Relaxed surfaces of AgCuGeSe3 (Cc)

Miller indices refer to the conventional cell with roughly a = 7.1 Å, b = 12.2 Å, c = 7.2 Å, beta = 111.7°. A slab's termination, or an adsorbate's site, needn't be the most stable one. Unless it was free, the lattice is the bulk crystal's, which may come from another functional.

A (110) slab (8 Ag, 8 Cu, 8 Ge and 24 Se atoms), relaxed in r2SCAN with the first 20 atoms held:
48
Lattice="7.0791 0 0 2.5599 13.8207 0 0 0 25.9312" pbc="T T F"
Se 2.233 4.176 10.89
Ge 3.47 6.313 10.91
Se 3.513 11.086 10.89
Ge 4.75 13.224 10.91
Se 5.773 5.729 11.725
Se 7.053 12.639 11.725
Ag 5.78 1.119 11.998
Ag 7.06 8.029 11.998
Se 1.262 0.795 12.546
Se 2.542 7.706 12.546
Cu 2.33 2.887 12.966
Cu 3.61 9.797 12.966
Se 4.592 2.694 13.72
Se 5.872 9.605 13.72
Cu 5.87 4.708 13.945
Cu 7.15 11.618 13.945
Se 1.052 4.184 14.522
Se 2.332 11.095 14.522
Ag 2.24 6.489 14.887
Ag 3.52 13.4 14.887
Se 8.658 12.423 7.814
Se 7.127 5.753 7.899
Cu 6.904 13.775 8.261
Cu 6.807 0.66 8.616
Se 2.171 0.374 8.717
Se 3.715 7.104 8.739
Cu 1.41 7.426 8.732
Ag 3.5 2.458 9.429
Se 7.34 9.276 9.544
Ag 4.79 9.245 9.623
Se 6.017 2.512 9.689
Ge 7.048 4.662 9.875
Ge 8.296 11.389 9.934
Se 4.812 6.226 15.462
Se 6.078 13.145 15.455
Ge 4.46 1.471 15.716
Ge 5.837 8.326 15.712
Se 6.781 1.237 16.488
Ge 2.308 10.004 16.637
Se 8.068 7.949 16.685
Ge 1.107 3.406 16.762
Ag 5.098 4.535 17.434
Se 4.579 9.472 17.445
Ag 6.344 11.458 17.392
Se 3.308 2.606 17.509
Cu 9.134 13.152 17.654
Se 7.426 4.577 18.528
Se 8.654 11.169 18.572

A (010) slab (4 Ag, 4 Cu, 4 Ge and 12 Se atoms), relaxed in r2SCAN:
24
Lattice="7.0293 0 0 -2.578 6.5929 0 0 0 24.8798" pbc="T T F"
Se 3.47 2.378 7.04
Se -1.325 5.626 6.965
Cu 3.04 0.224 7.942
Ge 5.342 3.501 7.852
Ag 2.323 3.269 9.217
Ag -2.333 6.512 9.208
Se -0.255 2.543 9.398
Se 2.031 5.898 9.479
Se 3.553 2.337 11.5
Cu -1.226 3.313 11.47
Se -1.336 5.711 11.538
Ge 0.926 6.41 11.468
Se -0.047 2.415 13.342
Cu 0.063 0.016 13.409
Ge 2.215 3.114 13.411
Se 2.264 5.634 13.379
Se 3.321 2.601 15.4
Se -1.544 5.84 15.482
Ag -1.044 3.216 15.672
Ag 1.034 6.566 15.663
Cu 1.751 3.52 16.938
Ge 6.631 0.204 17.028
Se 2.181 5.674 17.84
Se -0.036 2.329 17.915

A (110) slab (4 Ag, 4 Cu, 4 Ge and 12 Se atoms), relaxed in r2SCAN with the first 9 atoms held:
24
Lattice="7.0279 0 0 -1.2893 6.9607 0 0 0 25.1767" pbc="T T F"
Se 3.856 6.585 10.971
Ag 2.649 0.471 11.244
Se 2.501 3.048 11.792
Cu 0.25 3.718 12.211
Se 0.027 5.977 12.966
Cu 4.842 6.867 13.191
Se 6.234 2.225 13.767
Ag 3.751 2.973 14.132
Se 3.559 5.543 14.704
Se 4.853 0.922 7.197
Cu 2.946 1.913 8.05
Se 2.837 4.253 8.014
Se 1.316 0.458 8.85
Ag 0.527 4.903 8.923
Ge 6.06 1.013 9.102
Se 5.987 3.309 10.214
Ge 3.716 4.234 10.153
Ge 1.273 6.081 14.934
Se 2.381 1.458 15.76
Ge 0.076 2.505 15.97
Ag 5.023 6.226 16.684
Se 0.311 4.813 16.757
Cu 4.254 1.573 16.991
Se 6.262 1.52 17.973

A (001) slab (4 Ag, 4 Cu, 4 Ge and 12 Se atoms), relaxed in r2SCAN with the first 12 atoms held:
24
Lattice="7.0293 0 0 -3.5147 6.0859 0 0 0 25.2682" pbc="T T F"
Se 3.502 0.882 10.496
Se 3.393 5.24 10.56
Se -0.323 3.074 10.707
Ge -1.389 5.075 11.286
Ag 2.243 3.037 11.386
Cu 5.738 1.034 11.475
Se -1.301 5.204 13.793
Se 5.618 0.846 13.857
Se 1.902 3.011 14.003
Ge 0.837 1.011 14.583
Ag 4.468 3.049 14.682
Cu 0.935 5.052 14.772
Se 1.177 0.749 7.274
Se 4.396 2.918 7.333
Se 1.205 5.103 7.257
Ge 3.428 0.867 7.978
Ag -0.07 2.939 8.009
Cu 3.422 4.975 8.133
Se 0.891 0.904 17.005
Se 0.966 5.299 17.145
Cu 3.202 1.121 17.345
Ag -0.362 3.138 17.324
Se 4.144 3.214 17.357
Ge 3.121 5.206 18.345

A (021) slab (6 Ag, 6 Cu, 6 Ge and 18 Se atoms), relaxed in r2SCAN with the first 12 atoms held:
36
Lattice="7.0293 0 0 0.9366 8.9725 0 0 0 27.0399" pbc="T T F"
Cu 7.027 7.61 11.672
Se 2.566 1.64 11.837
Cu 4.802 2.462 12.389
Se 0.966 5.661 12.65
Se 5.971 0.515 13.149
Ag 3.532 6.186 13.083
Ge 1.189 0.937 13.763
Se 4.682 4.085 14.142
Ge 6.929 4.73 14.513
Se 3.191 8.126 14.84
Ag 5.757 8.6 15.328
Se 1.277 2.866 15.368
Se 6.201 5.809 7.381
Se 3.372 0.323 7.999
Cu 2.965 2.481 8.448
Se 2.772 4.718 8.404
Cu 1.03 6.212 8.688
Ag 5.478 1.276 9.129
Ge 4.987 5.178 9.184
Se 1.114 8.281 9.692
Ge 3.388 8.754 10.089
Se 5.922 3.386 10.462
Ag 1.51 3.843 10.559
Se 4.777 6.967 10.989
Cu 3.505 3.356 16.09
Se 7.091 6.474 16.362
Cu 2.382 7.527 17.039
Se 4.53 1.563 17.207
Se 3.553 5.41 17.382
Ag 7.219 2.246 17.72
Ge 5.722 5.764 18.287
Ge 4.18 8.958 18.281
Se 1.032 0.03 18.883
Ag 1.812 4.548 18.907
Se 6.524 4.004 19.598
Se 5.59 7.678 19.683
